Relaxed structures from a DFT study of these cases:
- an O vacancy with added H near the interface of nitrided SiO2 on the polar faces of 4H-SiC
- an O vacancy near the interface of nitrided SiO2 on the polar faces of 4H-SiC

They can include metastable forms and reference structures, such as a clean host or a free molecule. Learned potentials proposed many of the starting structures, and made any amorphous part.

A periodic cell (C83H4N13O61Si122, charge +1), relaxed in r2SCAN:
283
Lattice="11.0972 0 0 -0.4268 11.089 0 -0.4669 -0.38 26.8402" pbc="T T T"
C 7.988 0.695 0.541
C 2.027 2.054 0.721
C 3.286 7.286 0.706
C 0.207 7.945 0.704
C 10.127 2.938 0.803
C 6.341 6.512 0.766
N 5.005 1.37 0.932
C 1.213 5.054 0.871
N 8.376 8.779 0.898
N 5.406 9.559 0.876
N 2.45 10.243 0.948
N 10.544 10.965 0.904
N 7.095 3.602 0.978
N 4.193 4.278 0.98
N 9.249 5.819 1.018
Si 9.73 1.13 1.313
Si 5.027 7.847 1.294
Si 1.994 8.545 1.347
Si 10.046 9.283 1.31
Si 7.104 9.999 1.263
Si 1.577 0.318 1.369
Si 6.681 1.896 1.358
Si 3.759 2.582 1.372
Si 0.763 3.327 1.434
Si 8.775 4.131 1.444
Si 5.842 4.771 1.444
Si 2.944 5.509 1.433
Si 8.049 7.07 1.417
Si 4.139 10.751 1.372
Si -0.159 6.244 1.48
C 9.684 1.125 3.221
C 4.994 7.764 3.211
C 1.993 8.489 3.243
C 10.126 9.231 3.224
C 7.13 10.02 3.195
C 1.579 0.369 3.26
C 6.712 1.846 3.251
C 3.714 2.582 3.269
C 0.746 3.325 3.302
C 8.832 4.079 3.311
C 5.857 4.819 3.312
C 2.882 5.555 3.303
C -0.119 6.278 3.33
C 7.981 7.048 3.292
C 4.143 10.724 3.26
Si 6.277 0.13 3.887
Si 3.288 0.86 3.901
Si 0.3 1.595 3.893
Si 8.408 2.343 3.898
Si 5.428 3.079 3.907
Si 2.454 3.819 3.922
Si 10.548 4.551 3.933
Si 7.558 5.319 3.933
Si 4.584 6.053 3.915
Si 1.592 6.777 3.919
Si 9.691 7.529 3.917
Si 6.7 8.288 3.871
Si 3.711 8.996 3.875
Si 0.723 9.73 3.885
Si 8.838 10.478 3.856
C 6.278 0.124 5.793
C 3.292 0.86 5.798
C 0.302 1.594 5.789
C 8.414 2.338 5.795
C 5.434 3.08 5.8
C 2.449 3.821 5.808
C 10.55 4.555 5.815
C 7.56 5.311 5.816
C 4.582 6.049 5.805
C 1.589 6.777 5.811
C 9.691 7.524 5.806
C 6.698 8.269 5.783
C 3.713 8.991 5.785
C 0.729 9.724 5.785
C 8.838 10.468 5.766
Si 1.583 0.357 6.407
Si 9.692 1.097 6.403
Si 6.709 1.846 6.424
Si 3.729 2.586 6.419
Si 0.737 3.321 6.418
Si 8.835 4.07 6.417
Si 5.854 4.81 6.43
Si 2.878 5.549 6.424
Si -0.126 6.29 6.422
Si 7.982 7.036 6.428
Si 4.997 7.771 6.426
Si 2.01 8.5 6.43
Si 10.119 9.245 6.42
Si 7.131 9.985 6.414
Si 4.143 10.715 6.42
C 1.587 0.35 8.293
C 9.693 1.089 8.289
C 6.709 1.846 8.321
C 3.735 2.587 8.303
C 0.738 3.32 8.305
C 8.83 4.072 8.295
C 5.852 4.805 8.324
C 2.881 5.546 8.308
C -0.131 6.291 8.305
C 7.986 7.028 8.328
C 4.996 7.762 8.323
C 2.008 8.495 8.333
C 10.122 9.245 8.32
C 7.131 9.978 8.315
C 4.143 10.711 8.323
Si -0.113 -0.121 8.944
Si 7.99 0.612 8.944
Si 4.999 1.35 8.947
Si 2.037 2.064 8.899
Si 10.096 2.822 8.881
Si 7.135 3.576 8.947
Si 1.167 5.078 8.903
Si 9.27 5.785 8.948
Si 4.148 4.311 8.956
Si 6.276 6.53 8.953
Si 3.292 7.263 8.964
Si 0.295 8.005 8.961
Si 8.416 8.755 8.951
Si 5.424 9.48 8.956
Si 2.433 10.219 8.962
C 10.089 2.818 10.738
C 7.993 0.614 10.85
C 4.993 1.347 10.849
C 2.048 2.052 10.768
C 1.169 5.086 10.77
C -0.105 -0.114 10.857
C 7.141 3.577 10.851
C 4.152 4.31 10.872
C 9.273 5.774 10.863
C 6.281 6.527 10.854
C 3.285 7.252 10.877
C 0.283 7.997 10.877
C 8.42 8.759 10.854
C 5.42 9.468 10.864
C 2.427 10.21 10.881
Si 0.735 3.316 11.173
Si 9.713 1.127 11.449
Si 6.702 1.852 11.448
Si 1.596 0.377 11.512
Si 3.709 2.583 11.475
Si 8.865 4.034 11.467
Si 5.87 4.806 11.489
Si 2.85 5.522 11.501
Si -0.117 6.254 11.502
Si 7.994 7.026 11.455
Si 4.992 7.734 11.501
Si 1.99 8.474 11.498
Si 10.125 9.262 11.487
Si 7.127 9.98 11.472
Si 4.142 10.707 11.473
C 0.735 3.308 12.902
C 6.667 1.854 13.322
C 8.005 7.034 13.327
C 9.738 1.145 13.357
C 3.693 2.595 13.396
C 8.899 4.011 13.424
C 5.911 4.816 13.409
C 2.832 5.484 13.448
C 4.978 7.705 13.426
C 1.975 8.46 13.389
C 10.126 9.29 13.407
C 7.121 9.99 13.375
C 4.133 10.688 13.376
C 1.601 0.397 13.516
C -0.125 6.227 13.463
Si 0.371 1.816 13.921
Si 2.218 3.72 13.91
Si -0.37 4.361 13.932
Si 3.69 8.955 13.943
Si 6.243 0.128 13.954
Si 3.339 0.872 14.029
Si 8.388 2.294 13.977
Si 5.425 3.117 13.997
Si 7.663 5.312 13.956
Si 9.687 7.56 13.969
Si 6.704 8.239 13.994
Si 8.827 10.529 13.959
Si 4.559 5.952 14.063
Si 1.57 6.707 14.098
Si 0.734 9.722 14.083
C 0.741 3.28 15.226
H 6.712 8.232 15.477
O 7.953 5.433 15.581
O 3.509 8.914 15.571
O 8.58 10.808 15.611
N 6.327 0.426 15.721
O 3.658 0.968 15.661
O 4.575 5.688 15.712
N 9.518 7.768 15.683
N 5.431 3.108 15.773
N 0.764 9.409 15.834
Si 7.959 0.942 15.939
N 1.633 6.768 15.882
Si 5.068 1.478 16.311
H 0.745 3.257 16.317
Si 2.154 8.406 16.301
Si 8.99 6.325 16.454
Si 5.032 4.51 16.742
O 10.349 5.433 16.748
Si -0.592 8.758 16.702
Si 0.617 6.243 17.206
O 7.953 1.24 17.677
O 6.145 5.163 17.747
O 0.036 7.675 17.747
O 3.92 3.947 17.822
O 8.219 6.799 17.766
O 2.611 8.374 17.831
O 9.79 9.699 17.808
O 4.946 1.548 17.933
H 8.291 2.121 17.907
Si 6.862 6.389 18.525
O 1.165 5.657 18.64
O 5.912 7.706 18.62
Si 3.991 2.612 18.749
O 0.246 0.715 18.804
O 2.51 1.998 18.902
O 6.011 10.406 19.102
Si 7.562 0.446 19.247
Si 10.014 10.503 19.177
Si 2.45 8.872 19.34
O 1.999 10.424 19.285
Si 1.707 0.766 19.522
O 8.962 -0.169 19.615
Si 5.517 8.901 19.638
O 7.412 5.915 19.963
Si 0.681 6.399 20.045
O 3.944 8.889 19.962
O 7.385 1.808 20.06
O 10.134 6.258 20.113
O 1.43 7.865 20.109
O 4.584 2.821 20.225
O -0.446 9.878 20.556
O 8.889 3.919 20.744
Si 8.796 5.561 20.737
O 6.274 8.593 21.012
O 1.44 0.886 21.125
Si 7.887 2.775 21.312
O 1.174 5.675 21.408
Si 5.101 2.65 21.747
Si 0.2 10.732 21.815
O 6.517 3.444 21.856
O 5.468 1.115 22.142
O 7.656 10.482 22.07
O 8.592 6.057 22.245
O 8.616 1.892 22.448
Si 6.657 9.263 22.418
O 10.537 0.169 22.751
O 3.971 3.137 22.765
O 1.234 9.937 22.773
Si 8.971 0.392 22.974
Si 1.284 5.798 23.017
O 5.372 9.846 23.195
O 7.386 8.175 23.309
O 2.35 6.93 23.448
Si 5.294 0.254 23.513
Si 7.738 6.62 23.478
O 1.82 4.384 23.558
O 6.39 5.746 23.665
O -0.105 6.147 23.748
O 3.725 0.217 23.805
Si 3.176 3.685 24.057
Si 2.03 10.375 24.132
O 8.592 0.029 24.517
O 4.589 7.349 24.702
O 6.127 0.878 24.773
O 4.197 4.71 24.778
Si 5.295 5.892 24.838
O 8.63 6.591 24.805
Si 2.989 7.542 24.796
O 2.561 9.077 24.906
O 1.513 0.157 25.1
O 2.656 2.547 25.079
Si 10.11 6.07 25.107
O -0.049 2.185 25.213
O 8.274 2.364 25.34
Si 7.593 0.868 25.509
O 9.946 4.484 25.456
Si 1.426 1.667 25.687
Si 9.73 2.923 25.828
O 2.524 6.722 26.124
O -0.294 7.149 26.134
O 6.131 5.876 26.212
H 0.787 4.683 26.62

A periodic cell (C83H4N13O61Si122, charge +1), relaxed in r2SCAN:
283
Lattice="11.0972 0 0 -0.4268 11.089 0 -0.4669 -0.38 26.8402" pbc="T T T"
C 7.986 0.691 0.539
C 2.024 2.047 0.714
C 3.282 7.284 0.707
C 0.203 7.941 0.705
C 10.124 2.933 0.801
C 6.338 6.509 0.767
N 5.003 1.366 0.933
C 1.21 5.049 0.871
N 8.373 8.775 0.901
N 5.403 9.556 0.878
N 2.447 10.238 0.949
N 10.541 10.96 0.906
N 7.092 3.598 0.981
N 4.19 4.274 0.982
N 9.246 5.815 1.022
Si 9.726 1.126 1.31
Si 5.025 7.844 1.292
Si 1.99 8.541 1.347
Si 10.043 9.279 1.311
Si 7.102 9.997 1.26
Si 1.575 0.314 1.366
Si 6.68 1.891 1.355
Si 3.755 2.577 1.368
Si 0.76 3.321 1.43
Si 8.773 4.126 1.442
Si 5.839 4.767 1.443
Si 2.941 5.505 1.432
Si 8.046 7.066 1.418
Si 4.137 10.747 1.37
Si -0.162 6.24 1.479
C 9.681 1.121 3.221
C 4.992 7.76 3.212
C 1.99 8.485 3.245
C 10.123 9.227 3.226
C 7.127 10.017 3.196
C 1.576 0.366 3.26
C 6.709 1.842 3.251
C 3.711 2.578 3.269
C 0.744 3.321 3.301
C 8.829 4.075 3.312
C 5.854 4.816 3.313
C 2.88 5.551 3.304
C -0.121 6.274 3.332
C 7.979 7.044 3.294
C 4.14 10.72 3.261
Si 6.275 0.126 3.886
Si 3.285 0.856 3.9
Si 0.298 1.591 3.892
Si 8.405 2.339 3.898
Si 5.425 3.075 3.905
Si 2.451 3.815 3.92
Si 10.546 4.547 3.932
Si 7.555 5.315 3.933
Si 4.581 6.049 3.914
Si 1.589 6.773 3.918
Si 9.689 7.525 3.918
Si 6.698 8.285 3.87
Si 3.709 8.993 3.874
Si 0.72 9.726 3.885
Si 8.835 10.475 3.855
C 6.276 0.121 5.794
C 3.289 0.856 5.8
C 0.299 1.591 5.79
C 8.411 2.334 5.797
C 5.432 3.076 5.8
C 2.446 3.817 5.809
C 10.548 4.552 5.816
C 7.558 5.308 5.818
C 4.58 6.046 5.806
C 1.587 6.774 5.813
C 9.689 7.521 5.809
C 6.696 8.266 5.785
C 3.711 8.987 5.787
C 0.726 9.72 5.788
C 8.836 10.464 5.769
Si 1.581 0.354 6.407
Si 9.689 1.094 6.403
Si 6.707 1.842 6.424
Si 3.727 2.583 6.418
Si 0.735 3.317 6.418
Si 8.833 4.066 6.417
Si 5.852 4.806 6.429
Si 2.875 5.545 6.423
Si -0.129 6.286 6.422
Si 7.98 7.033 6.428
Si 4.995 7.767 6.426
Si 2.007 8.496 6.429
Si 10.117 9.242 6.42
Si 7.129 9.982 6.415
Si 4.141 10.712 6.419
C 1.584 0.347 8.296
C 9.69 1.086 8.292
C 6.707 1.843 8.323
C 3.732 2.585 8.304
C 0.735 3.317 8.308
C 8.829 4.068 8.297
C 5.85 4.802 8.325
C 2.878 5.542 8.309
C -0.133 6.288 8.307
C 7.984 7.025 8.331
C 4.995 7.76 8.325
C 2.006 8.492 8.335
C 10.12 9.242 8.324
C 7.129 9.976 8.319
C 4.141 10.707 8.325
Si -0.116 -0.123 8.945
Si 7.988 0.61 8.946
Si 4.996 1.347 8.946
Si 2.035 2.061 8.899
Si 10.093 2.818 8.884
Si 7.133 3.574 8.947
Si 1.165 5.074 8.903
Si 9.268 5.781 8.95
Si 4.146 4.308 8.956
Si 6.274 6.527 8.953
Si 3.29 7.259 8.964
Si 0.293 8.001 8.961
Si 8.413 8.752 8.953
Si 5.423 9.477 8.957
Si 2.431 10.215 8.961
C 10.086 2.813 10.746
C 4.991 1.345 10.848
C 2.045 2.049 10.769
C 1.168 5.081 10.772
C -0.109 -0.116 10.864
C 7.99 0.613 10.857
C 7.139 3.576 10.85
C 4.15 4.308 10.873
C 9.272 5.77 10.867
C 6.28 6.524 10.855
C 3.285 7.249 10.877
C 0.283 7.993 10.881
C 8.418 8.757 10.86
C 5.42 9.467 10.87
C 2.424 10.207 10.881
Si 0.733 3.312 11.176
Si 6.697 1.854 11.449
Si 1.594 0.374 11.511
Si 9.707 1.125 11.458
Si 3.706 2.582 11.474
Si 8.861 4.029 11.473
Si 5.868 4.803 11.491
Si 2.849 5.519 11.502
Si -0.117 6.248 11.503
Si 7.992 7.021 11.456
Si 4.993 7.73 11.501
Si 1.992 8.47 11.498
Si 10.125 9.258 11.482
Si 7.125 9.979 11.475
Si 4.139 10.707 11.473
C 0.73 3.302 12.906
C 6.661 1.86 13.316
C 8.005 7.031 13.33
C 9.728 1.139 13.389
C 3.688 2.593 13.393
C 8.895 4.002 13.431
C 5.909 4.815 13.412
C 2.83 5.481 13.45
C 4.981 7.703 13.425
C 1.98 8.455 13.39
C 10.131 9.282 13.416
C 7.121 9.994 13.396
C 4.13 10.688 13.373
C 1.596 0.393 13.512
C -0.123 6.22 13.465
Si 0.373 1.814 13.931
Si 2.216 3.716 13.913
Si -0.374 4.353 13.938
Si 3.697 8.955 13.939
Si 8.831 10.517 13.921
Si 6.233 0.146 13.958
Si 3.332 0.872 14.025
Si 8.366 2.291 14.007
Si 5.417 3.118 14.002
Si 7.663 5.306 13.961
Si 9.69 7.543 13.964
Si 6.703 8.232 14
Si 4.558 5.949 14.066
Si 1.571 6.703 14.104
Si 0.751 9.717 14.08
C 0.741 3.277 15.232
H 6.715 8.227 15.483
O 7.963 5.433 15.581
O 3.537 8.906 15.569
N 6.28 0.45 15.7
O 3.614 0.972 15.658
O 4.567 5.694 15.711
N 9.537 7.757 15.679
O 8.551 10.853 15.668
N 5.408 3.113 15.776
N 0.795 9.399 15.831
N 1.634 6.77 15.893
Si 7.847 1.088 16.056
Si 5.022 1.484 16.316
H 0.741 3.253 16.322
Si 2.191 8.396 16.307
Si 8.997 6.313 16.465
H 8.918 10.397 16.491
Si -0.535 8.709 16.681
Si 5.03 4.522 16.754
O 10.366 5.443 16.758
Si 0.632 6.24 17.23
O 7.927 1.187 17.653
O 6.14 5.199 17.737
O 9.743 9.74 17.669
O 3.92 3.962 17.832
O 8.228 6.816 17.761
O 0.041 7.682 17.781
O 2.622 8.361 17.837
O 4.902 1.547 17.931
Si 6.866 6.412 18.528
O 5.938 7.741 18.608
O 0.273 0.673 18.709
O 1.182 5.661 18.656
Si 3.978 2.623 18.76
O 2.492 2.015 18.894
Si 7.582 0.526 19.119
O 6.025 10.439 19.102
Si 9.987 10.521 19.123
O 2.026 10.424 19.271
Si 2.481 8.873 19.351
Si 1.707 0.757 19.482
O 8.951 -0.175 19.567
Si 5.551 8.95 19.626
O 7.426 5.925 19.955
O 3.972 8.897 19.957
O 7.378 1.791 20.084
O 10.147 6.267 20.123
Si 0.693 6.403 20.065
O 1.456 7.865 20.118
O 4.569 2.829 20.233
O -0.451 9.863 20.479
Si 8.802 5.562 20.74
O 8.901 3.928 20.765
O 6.29 8.588 21.003
O 1.395 0.882 21.075
Si 7.894 2.765 21.292
O 1.185 5.668 21.419
Si 5.114 2.656 21.747
Si 0.181 10.712 21.763
O 6.528 3.446 21.854
O 5.461 1.12 22.145
O 7.647 10.486 22.07
O 8.591 6.083 22.241
Si 6.653 9.267 22.407
O 8.63 1.901 22.451
O 10.527 0.132 22.713
O 1.233 9.939 22.727
O 3.985 3.148 22.771
Si 8.968 0.396 22.957
Si 1.288 5.787 23.027
O 5.357 9.84 23.179
O 7.373 8.186 23.319
Si 5.287 0.248 23.503
Si 7.731 6.633 23.474
O 2.36 6.915 23.452
O 1.819 4.372 23.57
O 6.384 5.756 23.666
O 3.717 0.213 23.796
O -0.102 6.144 23.754
Si 3.184 3.682 24.061
Si 2.015 10.373 24.099
O 8.607 0.039 24.511
O 4.585 7.356 24.726
O 6.124 0.86 24.771
O 4.192 4.716 24.79
Si 5.293 5.897 24.841
O 8.626 6.593 24.802
Si 2.983 7.544 24.797
O 2.534 9.075 24.883
O 1.498 0.156 25.072
O 2.662 2.541 25.082
Si 10.103 6.069 25.105
O -0.052 2.188 25.211
O 8.263 2.366 25.347
Si 7.593 0.863 25.497
O 9.939 4.485 25.461
Si 1.423 1.661 25.674
Si 9.724 2.921 25.824
O 2.51 6.731 26.128
O -0.301 7.145 26.137
O 6.135 5.872 26.214
H 0.782 4.68 26.62

A periodic cell (C83H4N13O61Si122, charge +3), relaxed in HSE06:
283
Lattice="11.0972 0 0 -0.4268 11.089 0 -0.4669 -0.38 26.8402" pbc="T T T"
C 7.989 0.69 0.555
C 2.03 2.051 0.731
C 3.286 7.284 0.705
C 0.203 7.936 0.7
C 10.129 2.93 0.82
C 6.338 6.508 0.765
C 1.212 5.049 0.889
N 8.373 8.776 0.916
N 5.404 9.557 0.896
N 10.543 10.96 0.925
N 5.006 1.367 0.953
N 7.095 3.598 1.001
N 4.193 4.274 1.003
N 9.247 5.813 1.04
N 2.448 10.239 0.968
Si 9.729 1.125 1.318
Si 5.025 7.844 1.294
Si 1.988 8.54 1.344
Si 10.045 9.277 1.31
Si 7.103 9.998 1.264
Si 1.576 0.315 1.369
Si 6.682 1.892 1.36
Si 3.757 2.579 1.376
Si 0.764 3.321 1.439
Si 8.775 4.125 1.447
Si 5.842 4.769 1.449
Si 2.944 5.507 1.437
Si 8.046 7.066 1.417
Si 4.137 10.748 1.376
Si -0.162 6.238 1.482
C 9.682 1.123 3.232
C 4.99 7.761 3.216
C 1.988 8.486 3.249
C 10.123 9.228 3.232
C 7.128 10.018 3.202
C 1.575 0.369 3.269
C 6.708 1.845 3.261
C 3.709 2.581 3.28
C 0.743 3.322 3.315
C 8.83 4.075 3.322
C 5.854 4.817 3.325
C 2.878 5.553 3.314
C -0.123 6.275 3.341
C 7.977 7.045 3.3
C 4.138 10.722 3.269
Si 8.836 10.477 3.849
Si 6.273 0.128 3.877
Si 3.283 0.859 3.894
Si 0.297 1.594 3.89
Si 8.405 2.34 3.893
Si 5.421 3.077 3.9
Si 2.45 3.818 3.918
Si 10.545 4.548 3.929
Si 7.556 5.316 3.926
Si 4.578 6.052 3.908
Si 1.587 6.775 3.912
Si 9.688 7.526 3.911
Si 6.696 8.287 3.858
Si 3.706 8.994 3.862
Si 0.719 9.73 3.877
C 6.271 0.123 5.787
C 3.284 0.861 5.801
C 0.296 1.597 5.798
C 8.409 2.338 5.798
C 5.422 3.079 5.802
C 2.441 3.822 5.817
C 10.546 4.555 5.823
C 7.557 5.308 5.819
C 4.571 6.049 5.808
C 1.582 6.779 5.815
C 9.688 7.522 5.811
C 6.692 8.268 5.776
C 3.706 8.99 5.78
C 0.724 9.73 5.789
C 8.834 10.47 5.77
Si 1.579 0.364 6.396
Si 9.687 1.101 6.391
Si 6.7 1.845 6.394
Si 3.717 2.585 6.406
Si 0.731 3.322 6.407
Si 8.832 4.067 6.404
Si 5.846 4.811 6.403
Si 2.865 5.551 6.412
Si -0.128 6.288 6.409
Si 7.975 7.037 6.404
Si 4.991 7.772 6.399
Si 2.003 8.504 6.407
Si 10.114 9.246 6.399
Si 7.124 9.984 6.388
Si 4.136 10.714 6.393
C 1.581 0.365 8.305
C 9.688 1.1 8.298
C 6.697 1.847 8.297
C 3.715 2.588 8.316
C 0.73 3.324 8.317
C 8.83 4.069 8.304
C 5.843 4.81 8.305
C 2.86 5.548 8.321
C -0.131 6.287 8.314
C 7.977 7.032 8.312
C 4.988 7.764 8.305
C 1.998 8.502 8.322
C 10.116 9.246 8.31
C 7.122 9.979 8.296
C 4.133 10.71 8.308
Si -0.12 -0.124 8.915
Si 7.974 0.612 8.897
Si 4.993 1.345 8.9
Si 2.01 2.081 8.908
Si 10.107 2.83 8.882
Si 7.119 3.576 8.9
Si 4.144 4.318 8.917
Si 1.15 5.061 8.911
Si 9.26 5.796 8.915
Si 6.268 6.536 8.918
Si 3.285 7.276 8.924
Si 0.288 8.008 8.933
Si 8.407 8.759 8.916
Si 5.415 9.481 8.919
Si 2.425 10.223 8.933
C -0.113 -0.117 10.837
C 7.969 0.614 10.805
C 4.994 1.335 10.812
C 2.011 2.081 10.838
C 10.101 2.827 10.79
C 7.117 3.577 10.805
C 4.148 4.32 10.843
C 1.148 5.057 10.839
C 9.261 5.791 10.834
C 6.271 6.536 10.828
C 3.28 7.279 10.844
C 8.409 8.768 10.825
C 5.406 9.47 10.835
C 0.276 8.001 10.859
C 2.417 10.216 10.863
Si 0.704 3.316 11.315
Si 9.679 1.1 11.368
Si 6.695 1.854 11.392
Si 3.74 2.575 11.378
Si 8.823 4.06 11.376
Si 5.868 4.82 11.446
Si 2.864 5.567 11.409
Si 7.979 7.043 11.415
Si 7.109 9.979 11.419
Si 4.133 10.701 11.436
Si 1.584 0.36 11.481
Si -0.141 6.278 11.474
Si 4.99 7.745 11.47
Si 1.977 8.483 11.471
Si 10.11 9.258 11.452
C 0.826 3.333 13.243
C 9.679 1.115 13.273
C 6.683 1.856 13.288
C 3.788 2.576 13.328
C 8.836 4.032 13.295
C 7.993 7.058 13.289
C 7.094 9.993 13.322
C 4.122 10.699 13.337
C 5.915 4.831 13.372
C 2.883 5.567 13.392
C 4.977 7.727 13.402
C 1.965 8.456 13.36
C 10.11 9.302 13.373
C 1.595 0.372 13.504
Si 2.541 3.827 13.522
C -0.147 6.26 13.451
Si 0.26 1.604 13.848
Si 8.383 2.317 13.805
Si 6.239 0.134 13.906
Si 10.516 4.504 13.875
Si 7.643 5.349 13.907
Si 3.678 8.965 13.923
Si 8.779 10.501 13.896
Si 3.342 0.867 13.999
Si 5.49 3.135 13.988
Si 9.652 7.596 13.964
Si 6.694 8.256 13.96
Si 4.609 5.991 14.052
Si 1.561 6.734 14.1
Si 0.72 9.687 14.077
C 0.256 3.165 14.847
H 8.339 2.096 15.429
H 6.712 8.263 15.441
O 8.029 5.408 15.501
O 3.487 8.945 15.54
O 8.57 10.783 15.538
O 3.648 1.024 15.605
H 1.013 3.365 15.609
N 6.284 0.412 15.655
N 5.448 3.112 15.735
O 4.566 5.662 15.67
N 9.499 7.779 15.664
N 0.745 9.395 15.804
N 1.656 6.772 15.855
Si 7.855 0.598 16.215
Si 5.056 1.502 16.299
Si 2.148 8.422 16.3
Si 9.026 6.305 16.428
O 10.415 5.429 16.629
Si 5.048 4.511 16.742
Si -0.611 8.764 16.706
Si 0.638 6.247 17.202
O 7.929 0.969 17.725
O 6.157 5.196 17.69
O 8.261 6.735 17.738
O 0.028 7.665 17.707
O 3.942 3.918 17.793
O 2.594 8.396 17.814
O 9.781 9.706 17.798
O 4.933 1.534 17.897
Si 6.906 6.366 18.536
O 1.169 5.649 18.615
O 6.007 7.705 18.642
O 0.312 0.654 18.771
Si 4.007 2.595 18.765
O 2.533 1.976 18.902
O 6.058 10.368 19.214
Si 10.04 10.493 19.201
Si 7.629 0.427 19.267
O 2.086 10.415 19.327
Si 2.488 8.853 19.357
Si 1.742 0.736 19.54
O 9.017 -0.205 19.706
Si 5.572 8.869 19.696
O 7.459 5.836 19.934
O 3.984 8.794 19.936
O 7.415 1.767 20.105
O 10.159 6.215 20.11
Si 0.697 6.373 20.056
O 1.449 7.834 20.071
O 4.618 2.809 20.218
O -0.37 9.846 20.541
O 8.93 3.896 20.828
Si 8.824 5.523 20.763
O 1.442 0.878 21.127
O 6.273 8.511 21.084
Si 7.915 2.734 21.335
O 1.202 5.666 21.412
Si 5.126 2.634 21.754
Si 0.222 10.711 21.821
O 6.541 3.415 21.867
O 7.648 10.441 22.118
O 5.455 1.099 22.159
O 8.587 6.111 22.229
O 8.63 1.856 22.485
Si 6.649 9.23 22.47
O 10.541 0.116 22.741
O 3.984 3.136 22.752
O 1.264 9.94 22.784
Si 8.982 0.355 22.99
Si 1.3 5.778 23.024
O 5.354 9.829 23.211
O 7.369 8.166 23.394
Si 5.298 0.241 23.528
O 1.838 4.365 23.55
Si 7.742 6.614 23.494
O 2.352 6.915 23.464
O 6.406 5.724 23.683
O -0.09 6.116 23.759
O 3.738 0.211 23.853
Si 3.193 3.669 24.049
Si 2.042 10.366 24.152
O 8.626 0.019 24.547
O 4.59 7.327 24.712
O 6.148 0.857 24.782
O 4.207 4.689 24.782
Si 5.3 5.873 24.84
O 8.646 6.556 24.811
Si 2.994 7.53 24.803
O 2.558 9.061 24.922
O 1.522 0.146 25.122
O 2.662 2.542 25.082
Si 10.124 6.051 25.112
O -0.042 2.176 25.233
O 8.281 2.357 25.367
Si 7.609 0.859 25.509
O 9.967 4.476 25.494
Si 1.435 1.661 25.685
Si 9.739 2.913 25.837
O 2.535 6.722 26.144
O 6.116 5.865 26.23
O -0.296 7.132 26.153
H 0.78 4.674 26.639
